Relaxed structures: R-3m RbHoO2(10-14) on C2/m As2Te3(201)

4 cells of RbHoO2(10-14) on 2 of As2Te3(201), with [12-3-1] along [010]; the film is strained by +3.4% and −4.3% in the plane and +1.0% along its normal. The learned potential PET-MAD placed the film on the substrate, for up to three pairs of terminations. DFT then relaxed up to 6 Å on each side of the interface, with the rest of the substrate held and the rest of the film rigid, and the same atoms of each slab alone.

The interface (32 As, 32 Ho, 64 O, 32 Rb and 48 Te atoms), relaxed in r2SCAN+rVV10:
208
Lattice="-8.0433 0 0 -2.0108 -12.8839 0 0 0 56" pbc="T T F"
Te -6.025 -12.171 6.578
Te -2.004 -12.171 6.578
Te -8.037 -8.785 7.136
Te -4.016 -8.785 7.136
Te -6.038 -5.152 7.836
Te -2.016 -5.152 7.836
As -8.032 -1.547 7.881
As -4.01 -1.547 7.881
As -8.045 -11.185 8.421
As -4.023 -11.185 8.421
As -6.035 -8.048 9.017
As -2.014 -8.048 9.017
As -8.04 -4.759 9.618
As -4.018 -4.759 9.618
Te -6.021 -1.137 9.624
Te -2 -1.137 9.624
Te -6.026 -10.426 10.312
Te -2.005 -10.426 10.312
Te -8.038 -7.056 10.905
Te -4.016 -7.056 10.905
Te -6.033 -3.829 12.225
Te -2.011 -3.829 12.225
Te -8.043 -0.462 12.868
Te -4.022 -0.462 12.868
As -6.032 -6.161 13.463
As -2.011 -6.161 13.463
Te -8.043 -9.829 13.609
Te -4.022 -9.829 13.609
As -8.043 -2.903 14.146
As -4.022 -2.903 14.146
As -8.043 -12.614 14.717
As -4.022 -12.614 14.717
Te -8.043 -5.688 15.254
Te -4.022 -5.688 15.254
As -6.033 -9.356 15.4
As -2.011 -9.356 15.4
Te -6.033 -2.171 15.995
Te -2.011 -2.171 15.995
Te -6.032 -11.688 16.638
Te -2.011 -11.688 16.638
Te -8.043 -8.456 17.906
Te -4.022 -8.456 17.906
Te -6.032 -5.089 18.549
Te -2.011 -5.089 18.549
As -8.043 -10.788 19.144
As -4.022 -10.788 19.144
Te -8.043 -1.572 19.29
Te -4.022 -1.572 19.29
As -6.032 -7.53 19.827
As -2.011 -7.53 19.827
As -8.043 -4.357 20.398
As -4.022 -4.357 20.398
Te -6.032 -10.315 20.935
Te -2.011 -10.315 20.935
As -6.032 -1.099 21.081
As -2.011 -1.099 21.081
Te -8.043 -6.798 21.676
Te -4.022 -6.798 21.676
Te -6.032 -3.431 22.319
Te -2.011 -3.431 22.319
Te -8.058 -0.266 23.657
Te -4.047 -0.224 23.659
Te -8.079 -9.738 24.26
Te -4.069 -9.738 24.321
Te -6.018 -6.284 24.813
Te -1.998 -6.311 24.852
As -8.087 -2.585 24.918
As -4.069 -2.552 24.892
As -8.115 -12.182 25.524
As -4.114 -12.167 25.551
As -6.143 -9.005 26.12
As -2.043 -9.002 26.192
As -4.027 -5.741 26.54
As -8.023 -5.938 26.591
Te -6.072 -2.095 26.697
Te -2.055 -2.113 26.68
Te -2.045 -11.457 27.422
Te -6.071 -11.445 27.379
Te -4.027 -7.959 27.905
Te -8.151 -8.173 28.231
Rb -0.621 -3.004 30.093
Rb -4.173 -12.69 30.288
O -8.477 -8.893 30.325
Rb -5.657 -9.498 30.602
Rb -7.116 -6.053 30.64
O -6.976 -12.088 30.684
O -1.919 -5.615 30.7
O -3.412 -2.395 30.651
Ho -8.969 -11.157 30.857
Ho -2.471 -7.745 30.891
Ho -3.857 -4.55 30.946
Ho -5.386 -1.388 30.918
O -2.958 -10.042 31.105
O -4.484 -6.82 31.144
O -5.979 -3.613 31.1
O -7.523 -0.433 31.073
O -8.976 -11.071 33.007
O -2.425 -7.841 33.043
O -3.952 -4.604 33.086
O -5.467 -1.409 33.062
Rb -6.225 -11.705 33.331
Ho -3.016 -10.099 33.33
Rb -7.73 -8.458 33.288
Rb -1.202 -5.196 33.343
Rb -2.678 -1.992 33.297
Ho -7.563 -0.45 33.341
Ho -4.519 -6.862 33.373
Ho -6.043 -3.639 33.353
O -5.043 -9.08 33.644
O -6.549 -5.875 33.645
O -3.523 -12.302 33.655
O -8.052 -2.642 33.668
O -2.977 -10.063 35.629
O -4.485 -6.843 35.629
O -5.993 -3.621 35.629
O -7.501 -0.401 35.629
Ho -3.536 -12.326 35.916
Rb -8.312 -10.719 35.919
Ho -5.044 -9.105 35.916
Rb -1.777 -7.498 35.919
Ho -6.552 -5.884 35.916
Rb -3.285 -4.277 35.919
Ho -8.061 -2.663 35.916
Rb -4.793 -1.056 35.919
O -5.602 -11.368 36.209
O -7.11 -8.147 36.209
O -8.618 -4.926 36.209
O -2.083 -1.705 36.209
O -3.566 -12.336 38.196
O -5.074 -9.115 38.196
O -6.583 -5.894 38.196
O -8.091 -2.673 38.196
Ho -5.634 -11.378 38.484
Rb -2.367 -9.771 38.486
Ho -7.142 -8.157 38.484
Rb -3.875 -6.55 38.486
Ho -8.65 -4.936 38.484
Rb -5.383 -3.329 38.486
Ho -2.115 -1.715 38.484
Rb -6.891 -0.108 38.486
O -7.699 -10.42 38.776
O -1.164 -7.199 38.776
O -2.672 -3.978 38.776
O -4.181 -0.757 38.776
O -5.664 -11.388 40.764
O -7.172 -8.167 40.764
O -8.68 -4.946 40.764
O -2.145 -1.725 40.764
Rb -2.956 -12.043 41.053
Ho -7.731 -10.429 41.051
Rb -4.464 -8.822 41.053
Ho -1.196 -7.208 41.051
Rb -5.972 -5.601 41.053
Ho -2.704 -3.987 41.051
Rb -7.48 -2.38 41.053
Ho -4.212 -0.766 41.051
O -8.289 -12.692 41.344
O -1.754 -9.471 41.344
O -3.262 -6.25 41.344
O -4.77 -3.029 41.344
O -7.761 -10.439 43.331
O -1.226 -7.218 43.331
O -2.734 -3.997 43.331
O -4.242 -0.776 43.331
Ho -8.32 -12.702 43.619
Rb -5.053 -11.095 43.621
Ho -1.785 -9.481 43.619
Rb -6.561 -7.874 43.621
Ho -3.293 -6.26 43.619
Rb -8.07 -4.653 43.621
Ho -4.801 -3.039 43.619
Rb -1.534 -1.432 43.621
O -2.343 -11.744 43.911
O -3.851 -8.523 43.911
O -5.359 -5.302 43.911
O -6.867 -2.081 43.911
O -8.316 -12.715 45.899
O -1.781 -9.494 45.899
O -3.289 -6.273 45.899
O -4.797 -3.052 45.899
Ho -2.289 -11.707 46.233
Ho -3.797 -8.486 46.233
Ho -5.305 -5.265 46.233
Ho -6.813 -2.044 46.233
Rb -7.157 -10.144 46.27
Rb -8.665 -6.923 46.27
Rb -2.13 -3.702 46.27
Rb -3.638 -0.481 46.27
O -4.395 -10.742 46.503
O -5.903 -7.521 46.503
O -7.411 -4.3 46.503
O -0.876 -1.079 46.503
O -2.345 -11.734 48.512
O -3.853 -8.513 48.512
O -5.362 -5.292 48.512
O -6.87 -2.071 48.512
Ho -4.487 -10.794 48.66
Ho -5.995 -7.573 48.66
Ho -7.503 -4.352 48.66
Ho -0.968 -1.131 48.66
O -6.457 -9.752 48.963
O -7.966 -6.531 48.963
O -1.43 -3.31 48.963
O -2.939 -0.089 48.963
Rb -7.722 -12.383 49.316
Rb -9.23 -9.162 49.316
Rb -2.695 -5.941 49.316
Rb -4.203 -2.72 49.316

The strained slab of R-3m RbHoO2(10-14) alone (32 Ho, 64 O and 32 Rb atoms), relaxed in r2SCAN+rVV10:
128
Lattice="-8.0433 0 0 -2.0108 -12.8839 0 0 0 33.6" pbc="T T F"
Rb -4.14 -12.7 7.401
Rb -5.648 -9.478 7.396
Rb -7.156 -6.259 7.404
Rb -0.621 -3.037 7.396
O -6.928 -12.127 7.695
O -8.436 -8.906 7.696
O -1.901 -5.685 7.695
O -3.409 -2.464 7.695
Ho -8.887 -11.084 7.986
Ho -2.352 -7.863 7.986
Ho -3.86 -4.642 7.986
Ho -5.368 -1.421 7.986
O -2.966 -10.128 8.114
O -4.474 -6.908 8.114
O -5.982 -3.687 8.114
O -7.49 -0.466 8.114
O -8.983 -11.134 10.113
O -2.448 -7.913 10.113
O -3.956 -4.692 10.113
O -5.464 -1.471 10.113
Rb -6.218 -11.732 10.368
Ho -3.038 -10.166 10.377
Rb -7.727 -8.511 10.369
Ho -4.546 -6.945 10.377
Rb -1.191 -5.289 10.368
Ho -6.054 -3.724 10.377
Rb -2.7 -2.069 10.368
Ho -7.562 -0.503 10.377
O -3.537 -12.375 10.681
O -5.045 -9.154 10.682
O -6.553 -5.933 10.681
O -8.061 -2.712 10.682
O -2.986 -10.129 12.661
O -4.494 -6.908 12.661
O -6.002 -3.687 12.661
O -7.51 -0.466 12.661
Ho -3.545 -12.392 12.949
Ho -5.053 -9.171 12.949
Ho -6.561 -5.95 12.949
Ho -8.069 -2.729 12.949
Rb -8.321 -10.785 12.951
Rb -1.786 -7.564 12.951
Rb -3.294 -4.343 12.951
Rb -4.802 -1.122 12.951
O -5.611 -11.434 13.241
O -7.119 -8.213 13.241
O -8.627 -4.992 13.241
O -2.092 -1.771 13.241
O -3.575 -12.402 15.228
O -5.083 -9.181 15.228
O -6.591 -5.96 15.228
O -8.099 -2.739 15.228
Ho -5.642 -11.444 15.516
Rb -2.375 -9.836 15.518
Ho -7.15 -8.223 15.516
Rb -3.883 -6.615 15.518
Ho -8.659 -5.002 15.516
Rb -5.391 -3.395 15.518
Ho -2.123 -1.781 15.516
Rb -6.899 -0.174 15.518
O -7.708 -10.486 15.809
O -1.173 -7.265 15.809
O -2.681 -4.044 15.809
O -4.189 -0.823 15.809
O -5.673 -11.454 17.796
O -7.181 -8.233 17.796
O -8.689 -5.012 17.796
O -2.153 -1.791 17.796
Rb -2.964 -12.109 18.086
Ho -7.74 -10.495 18.084
Rb -4.473 -8.888 18.086
Ho -1.205 -7.274 18.084
Rb -5.981 -5.667 18.086
Ho -2.713 -4.053 18.084
Rb -7.489 -2.446 18.086
Ho -4.221 -0.832 18.084
O -8.297 -12.758 18.376
O -1.762 -9.537 18.376
O -3.27 -6.316 18.376
O -4.779 -3.095 18.376
O -7.77 -10.505 20.363
O -1.235 -7.284 20.363
O -2.743 -4.063 20.363
O -4.251 -0.842 20.363
Ho -8.329 -12.768 20.651
Rb -5.062 -11.161 20.653
Ho -1.794 -9.547 20.651
Rb -6.57 -7.94 20.653
Ho -3.302 -6.326 20.651
Rb -8.078 -4.719 20.653
Ho -4.81 -3.105 20.651
Rb -1.543 -1.498 20.653
O -2.352 -11.81 20.944
O -3.86 -8.589 20.944
O -5.368 -5.368 20.944
O -6.876 -2.147 20.944
O -8.325 -12.781 22.931
O -1.79 -9.56 22.931
O -3.298 -6.339 22.931
O -4.806 -3.118 22.931
Ho -2.297 -11.773 23.265
Rb -7.165 -10.21 23.302
Ho -3.806 -8.552 23.265
Rb -8.674 -6.989 23.302
Ho -5.314 -5.331 23.265
Rb -2.138 -3.768 23.302
Ho -6.822 -2.11 23.265
Rb -3.647 -0.547 23.302
O -4.404 -10.808 23.535
O -5.912 -7.587 23.535
O -7.42 -4.366 23.535
O -0.885 -1.145 23.535
O -2.354 -11.8 25.544
O -3.862 -8.579 25.544
O -5.37 -5.358 25.544
O -6.878 -2.137 25.544
Ho -4.496 -10.86 25.693
Ho -6.004 -7.639 25.693
Ho -7.512 -4.418 25.693
Ho -0.977 -1.197 25.693
O -6.466 -9.818 25.996
O -7.974 -6.597 25.996
O -1.439 -3.376 25.996
O -2.947 -0.155 25.996
Rb -7.731 -12.449 26.348
Rb -9.239 -9.228 26.348
Rb -2.704 -6.007 26.348
Rb -4.212 -2.786 26.348
